Relaxed structures: CuZn(110) on AlF3(10−10) (rhombohedral trifluoride structure)

The metal film is strained to fit the substrate, and the learned potential PET-MAD placed it. DFT then relaxed the substrate's upper half and the film's two nearest planes, with the rest of the film rigid.

The interface (24 Al, 40 Cu, 72 F and 40 Zn atoms), relaxed in r2SCAN+rVV10:
176
Lattice="-1.7228 4.4818 0 -23.3193 -8.9636 0 0 0 29.0297" pbc="T T F"
F -21.205 -7.579 5.5
F -9.545 -3.097 5.5
F -16.714 -1.867 5.503
F -5.054 2.615 5.503
F -19.537 -4.306 6.797
F -13.285 -3.166 6.797
F -7.877 0.176 6.797
F -1.625 1.316 6.797
Al -15.685 -5.927 6.904
F -23.544 -5.522 6.922
F -17.073 -4.95 6.921
Al -23.168 -3.868 6.903
Al -4.026 -1.445 6.904
F -11.884 -1.04 6.922
F -5.413 -0.468 6.921
Al -11.508 0.614 6.903
F -22.653 -7.672 7.902
F -10.993 -3.19 7.902
F -17.852 -2.755 7.905
F -6.192 1.727 7.905
F -14.711 -5.113 8.058
Al -18.469 -4.488 8.077
F -21.901 -3.817 8.059
Al -12.613 -2.316 8.077
F -3.051 -0.632 8.058
Al -6.809 -0.006 8.077
F -10.241 0.665 8.059
Al -0.953 2.166 8.077
F -18.784 -6.233 8.369
F -7.124 -1.751 8.369
F -14.015 -1.231 8.37
F -2.355 3.251 8.37
F -19.675 -3.987 9.309
F -13.171 -3.496 9.309
F -8.015 0.495 9.309
F -1.512 0.986 9.309
Al -19.433 -7.47 9.477
F -23.383 -5.896 9.477
Al -13.603 -5.229 9.477
F -17.205 -4.562 9.477
Al -7.773 -2.988 9.477
F -11.724 -1.414 9.477
Al -1.943 -0.747 9.477
F -5.545 -0.08 9.477
F -20.922 -6.496 9.749
F -15.78 -2.468 9.749
F -9.263 -2.014 9.749
F -4.12 2.014 9.749
F -14.956 -4.715 10.578
F -21.815 -4.277 10.579
F -3.296 -0.232 10.577
F -10.156 0.206 10.578
Al -22.284 -6.011 10.843
Al -16.463 -3.739 10.841
Al -10.622 -1.529 10.844
Al -4.806 0.745 10.843
F -18.667 -6.647 10.928
F -7.008 -2.162 10.926
F -14.206 -0.846 10.926
F -2.546 3.639 10.928
F -22.701 -7.737 11.042
F -11.038 -3.257 11.039
F -17.931 -2.736 11.034
F -6.273 1.747 11.035
F -23.568 -5.516 11.978
F -17.087 -4.968 11.977
F -11.911 -1.037 11.977
F -5.428 -0.483 11.978
F -21.139 -6.126 12.243
F -15.695 -2.885 12.236
F -9.481 -1.64 12.245
F -4.03 1.601 12.234
Al -23.244 -8.912 12.307
Al -11.584 -4.431 12.302
Al -19.115 -2.23 12.299
Al -7.462 2.256 12.301
F -19.714 -3.974 12.472
F -13.193 -3.536 12.472
F -8.064 0.516 12.474
F -1.535 0.942 12.489
Al -20.204 -5.307 13.419
Al -14.458 -2.887 13.421
Al -8.559 -0.811 13.429
Al -2.802 1.599 13.43
F -18.799 -6.256 13.465
F -7.147 -1.758 13.467
F -14.043 -1.24 13.467
F -2.38 3.246 13.47
F -22.543 -8.067 13.575
F -10.888 -3.591 13.574
F -18.037 -2.396 13.571
F -6.379 2.088 13.569
F -21.089 -4.841 14.707
F -14.812 -3.86 14.68
F -9.45 -0.337 14.707
F -3.186 0.66 14.702
Zn -22.513 -7.337 17.145
Zn -15.592 -5.107 17.142
Zn -18.901 -2.817 17.141
Zn -20.864 -5.08 17.169
Zn -13.517 -2.785 17.247
Zn -8.189 -2.756 17.249
Zn -11.987 -0.591 17.151
Zn -6.532 -0.589 17.167
Zn -4.579 1.662 17.214
Zn -2.862 3.858 17.184
Cu -9.264 -0.602 17.335
Cu -19.833 -7.249 17.411
Cu -23.537 -5.155 17.39
Cu -18.215 -5.121 17.369
Cu -16.23 -2.773 17.416
Cu -10.867 -2.739 17.4
Cu -14.644 -0.649 17.35
Cu -3.865 -0.645 17.377
Cu -7.244 1.707 17.382
Cu -1.828 1.689 17.392
Cu -14.527 -4.036 19.247
Cu -23.484 -8.449 19.298
Cu -21.685 -6.211 19.347
Cu -19.867 -3.958 19.273
Zn -11.83 -4.02 19.338
Cu -10.877 0.429 19.252
Zn -8.185 0.46 19.339
Cu -5.502 0.455 19.299
Zn -2.833 0.496 19.345
Cu -16.302 -6.228 19.375
Zn -22.541 -3.967 19.359
Zn -17.189 -3.991 19.364
Zn -9.903 -1.771 19.434
Cu -12.581 -1.746 19.416
Cu -7.22 -1.749 19.407
Zn -6.319 2.711 19.439
Cu -3.669 2.743 19.378
Zn -24.346 -6.209 19.456
Zn -18.989 -6.196 19.455
Zn -15.294 -1.763 19.451
Zn -22.574 -7.334 21.438
Cu -19.898 -7.334 21.438
Cu -23.436 -5.093 21.438
Zn -20.759 -5.093 21.438
Cu -18.083 -5.093 21.438
Zn -15.406 -5.093 21.438
Zn -18.944 -2.852 21.438
Cu -16.267 -2.852 21.438
Zn -13.591 -2.852 21.438
Cu -10.914 -2.852 21.438
Zn -8.238 -2.852 21.438
Cu -14.452 -0.611 21.438
Zn -11.776 -0.611 21.438
Cu -9.099 -0.611 21.438
Zn -6.423 -0.611 21.438
Cu -3.746 -0.611 21.438
Cu -7.284 1.63 21.438
Zn -4.608 1.63 21.438
Cu -1.931 1.63 21.438
Zn -2.793 3.871 21.438
Cu -23.482 -8.454 23.493
Zn -24.343 -6.213 23.493
Cu -21.667 -6.213 23.493
Zn -18.99 -6.213 23.493
Cu -16.314 -6.213 23.493
Zn -22.528 -3.972 23.493
Cu -19.852 -3.972 23.493
Zn -17.175 -3.972 23.493
Cu -14.499 -3.972 23.493
Zn -11.822 -3.972 23.493
Zn -15.36 -1.731 23.493
Cu -12.683 -1.731 23.493
Zn -10.007 -1.731 23.493
Cu -7.33 -1.731 23.493
Zn -4.654 -1.731 23.493
Cu -10.868 0.51 23.493
Zn -8.192 0.51 23.493
Cu -5.515 0.51 23.493
Zn -2.839 0.51 23.493
Cu -3.7 2.751 23.493

The strained film alone (40 Cu and 40 Zn atoms), relaxed in r2SCAN+rVV10:
80
Lattice="-1.7228 4.4818 0 -23.3193 -8.9636 0 0 0 29.0297" pbc="T T F"
Zn -22.513 -7.337 17.145
Zn -15.592 -5.107 17.142
Zn -18.901 -2.817 17.141
Zn -20.864 -5.08 17.169
Zn -13.517 -2.785 17.247
Zn -8.189 -2.756 17.249
Zn -11.987 -0.591 17.151
Zn -6.532 -0.589 17.167
Zn -4.579 1.662 17.214
Zn -2.862 3.858 17.184
Cu -9.264 -0.602 17.335
Cu -19.833 -7.249 17.411
Cu -23.537 -5.155 17.39
Cu -18.215 -5.121 17.369
Cu -16.23 -2.773 17.416
Cu -10.867 -2.739 17.4
Cu -14.644 -0.649 17.35
Cu -3.865 -0.645 17.377
Cu -7.244 1.707 17.382
Cu -1.828 1.689 17.392
Cu -14.527 -4.036 19.247
Cu -23.484 -8.449 19.298
Cu -21.685 -6.211 19.347
Cu -19.867 -3.958 19.273
Zn -11.83 -4.02 19.338
Cu -10.877 0.429 19.252
Zn -8.185 0.46 19.339
Cu -5.502 0.455 19.299
Zn -2.833 0.496 19.345
Cu -16.302 -6.228 19.375
Zn -22.541 -3.967 19.359
Zn -17.189 -3.991 19.364
Zn -9.903 -1.771 19.434
Cu -12.581 -1.746 19.416
Cu -7.22 -1.749 19.407
Zn -6.319 2.711 19.439
Cu -3.669 2.743 19.378
Zn -24.346 -6.209 19.456
Zn -18.989 -6.196 19.455
Zn -15.294 -1.763 19.451
Zn -22.574 -7.334 21.438
Cu -19.898 -7.334 21.438
Cu -23.436 -5.093 21.438
Zn -20.759 -5.093 21.438
Cu -18.083 -5.093 21.438
Zn -15.406 -5.093 21.438
Zn -18.944 -2.852 21.438
Cu -16.267 -2.852 21.438
Zn -13.591 -2.852 21.438
Cu -10.914 -2.852 21.438
Zn -8.238 -2.852 21.438
Cu -14.452 -0.611 21.438
Zn -11.776 -0.611 21.438
Cu -9.099 -0.611 21.438
Zn -6.423 -0.611 21.438
Cu -3.746 -0.611 21.438
Cu -7.284 1.63 21.438
Zn -4.608 1.63 21.438
Cu -1.931 1.63 21.438
Zn -2.793 3.871 21.438
Cu -23.482 -8.454 23.493
Zn -24.343 -6.213 23.493
Cu -21.667 -6.213 23.493
Zn -18.99 -6.213 23.493
Cu -16.314 -6.213 23.493
Zn -22.528 -3.972 23.493
Cu -19.852 -3.972 23.493
Zn -17.175 -3.972 23.493
Cu -14.499 -3.972 23.493
Zn -11.822 -3.972 23.493
Zn -15.36 -1.731 23.493
Cu -12.683 -1.731 23.493
Zn -10.007 -1.731 23.493
Cu -7.33 -1.731 23.493
Zn -4.654 -1.731 23.493
Cu -10.868 0.51 23.493
Zn -8.192 0.51 23.493
Cu -5.515 0.51 23.493
Zn -2.839 0.51 23.493
Cu -3.7 2.751 23.493

The substrate's slab alone (24 Al and 72 F atoms), relaxed in r2SCAN+rVV10:
96
Lattice="-1.7228 4.4818 0 -23.3193 -8.9636 0 0 0 29.0297" pbc="T T F"
F -21.205 -7.579 5.5
F -9.545 -3.097 5.5
F -16.714 -1.867 5.503
F -5.054 2.615 5.503
F -19.537 -4.306 6.797
F -13.285 -3.166 6.797
F -7.877 0.176 6.797
F -1.625 1.316 6.797
Al -15.685 -5.927 6.904
F -23.544 -5.522 6.922
F -17.073 -4.95 6.921
Al -23.168 -3.868 6.903
Al -4.026 -1.445 6.904
F -11.884 -1.04 6.922
F -5.413 -0.468 6.921
Al -11.508 0.614 6.903
F -22.653 -7.672 7.902
F -10.993 -3.19 7.902
F -17.852 -2.755 7.905
F -6.192 1.727 7.905
F -14.711 -5.113 8.058
Al -18.469 -4.488 8.077
F -21.901 -3.817 8.059
Al -12.613 -2.316 8.077
F -3.051 -0.632 8.058
Al -6.809 -0.006 8.077
F -10.241 0.665 8.059
Al -0.953 2.166 8.077
F -18.784 -6.233 8.369
F -7.124 -1.751 8.369
F -14.015 -1.231 8.37
F -2.355 3.251 8.37
F -19.675 -3.987 9.309
F -13.171 -3.496 9.309
F -8.015 0.495 9.309
F -1.512 0.986 9.309
Al -19.433 -7.47 9.477
F -23.383 -5.896 9.477
Al -13.603 -5.229 9.477
F -17.205 -4.562 9.477
Al -7.773 -2.988 9.477
F -11.724 -1.414 9.477
Al -1.943 -0.747 9.477
F -5.545 -0.08 9.477
F -20.922 -6.496 9.749
F -15.78 -2.468 9.749
F -9.263 -2.014 9.749
F -4.12 2.014 9.749
F -14.958 -4.716 10.573
F -21.819 -4.275 10.574
F -3.298 -0.234 10.573
F -10.159 0.207 10.574
Al -22.285 -6.007 10.839
Al -16.464 -3.742 10.839
Al -10.625 -1.525 10.839
Al -4.804 0.74 10.839
F -18.669 -6.649 10.92
F -7.009 -2.167 10.92
F -14.21 -0.844 10.921
F -2.55 3.638 10.921
F -22.701 -7.735 11.027
F -11.041 -3.253 11.027
F -17.93 -2.738 11.029
F -6.271 1.743 11.029
F -23.576 -5.517 11.966
F -17.095 -4.971 11.967
F -11.916 -1.035 11.966
F -5.435 -0.489 11.967
Al -23.244 -8.905 12.291
F -21.155 -6.104 12.252
Al -11.584 -4.424 12.291
F -15.69 -2.914 12.253
Al -19.119 -2.233 12.291
F -9.495 -1.622 12.252
F -4.03 1.567 12.253
Al -7.46 2.249 12.291
F -19.728 -3.97 12.48
F -13.201 -3.541 12.48
F -8.068 0.512 12.48
F -1.541 0.941 12.48
F -18.795 -6.252 13.449
Al -20.206 -5.306 13.435
Al -14.45 -2.868 13.435
F -7.135 -1.77 13.449
F -14.038 -1.219 13.448
Al -8.546 -0.824 13.435
Al -2.79 1.614 13.435
F -2.378 3.263 13.448
F -22.539 -8.057 13.551
F -10.879 -3.576 13.551
F -18.028 -2.389 13.553
F -6.369 2.093 13.553
F -20.937 -4.91 14.821
F -14.727 -3.64 14.828
F -9.278 -0.428 14.821
F -3.067 0.842 14.828

The strained film alone (40 Cu and 40 Zn atoms), relaxed in r2SCAN+rVV10:
80
Lattice="-1.7228 4.4818 0 -23.3193 -8.9636 0 0 0 29.0297" pbc="T T F"
Zn -22.553 -7.272 16.987
Zn -20.738 -5.031 16.987
Zn -15.385 -5.031 16.987
Zn -18.923 -2.791 16.987
Zn -13.57 -2.791 16.987
Zn -8.217 -2.791 16.987
Zn -11.755 -0.55 16.987
Zn -6.402 -0.55 16.987
Zn -4.587 1.691 16.987
Zn -2.772 3.932 16.987
Cu -19.877 -7.273 17.164
Cu -23.415 -5.032 17.164
Cu -18.062 -5.033 17.164
Cu -16.247 -2.792 17.164
Cu -10.894 -2.792 17.164
Cu -14.432 -0.551 17.164
Cu -9.079 -0.551 17.164
Cu -3.726 -0.551 17.164
Cu -7.264 1.69 17.164
Cu -1.911 1.69 17.164
Cu -23.463 -8.394 19.15
Zn -24.326 -6.153 19.195
Cu -21.648 -6.153 19.15
Zn -18.973 -6.153 19.195
Cu -16.295 -6.153 19.15
Zn -22.511 -3.912 19.195
Cu -19.833 -3.913 19.15
Zn -17.158 -3.912 19.195
Cu -14.48 -3.912 19.15
Zn -11.805 -3.912 19.195
Zn -15.343 -1.671 19.195
Cu -12.665 -1.672 19.15
Zn -9.99 -1.671 19.195
Cu -7.312 -1.672 19.15
Zn -4.637 -1.671 19.195
Cu -10.85 0.569 19.15
Zn -8.175 0.569 19.195
Cu -5.497 0.569 19.15
Zn -2.822 0.57 19.195
Cu -3.682 2.81 19.15
Zn -22.554 -7.277 21.238
Cu -19.878 -7.277 21.238
Cu -23.415 -5.037 21.238
Zn -20.739 -5.037 21.238
Cu -18.062 -5.036 21.238
Zn -15.386 -5.037 21.238
Zn -18.924 -2.796 21.238
Cu -16.247 -2.796 21.238
Zn -13.571 -2.796 21.238
Cu -10.894 -2.796 21.238
Zn -8.218 -2.796 21.238
Cu -14.432 -0.555 21.238
Zn -11.756 -0.555 21.238
Cu -9.079 -0.555 21.238
Zn -6.403 -0.555 21.238
Cu -3.726 -0.555 21.238
Cu -7.264 1.686 21.238
Zn -4.588 1.686 21.238
Cu -1.911 1.686 21.238
Zn -2.773 3.927 21.238
Cu -23.462 -8.398 23.293
Zn -24.323 -6.157 23.293
Cu -21.647 -6.157 23.293
Zn -18.97 -6.157 23.293
Cu -16.294 -6.157 23.293
Zn -22.508 -3.916 23.293
Cu -19.831 -3.916 23.293
Zn -17.155 -3.916 23.293
Cu -14.478 -3.916 23.293
Zn -11.802 -3.916 23.293
Zn -15.34 -1.675 23.293
Cu -12.663 -1.675 23.293
Zn -9.987 -1.675 23.293
Cu -7.31 -1.675 23.293
Zn -4.634 -1.675 23.293
Cu -10.848 0.566 23.293
Zn -8.172 0.566 23.293
Cu -5.495 0.566 23.293
Zn -2.819 0.566 23.293
Cu -3.68 2.807 23.293
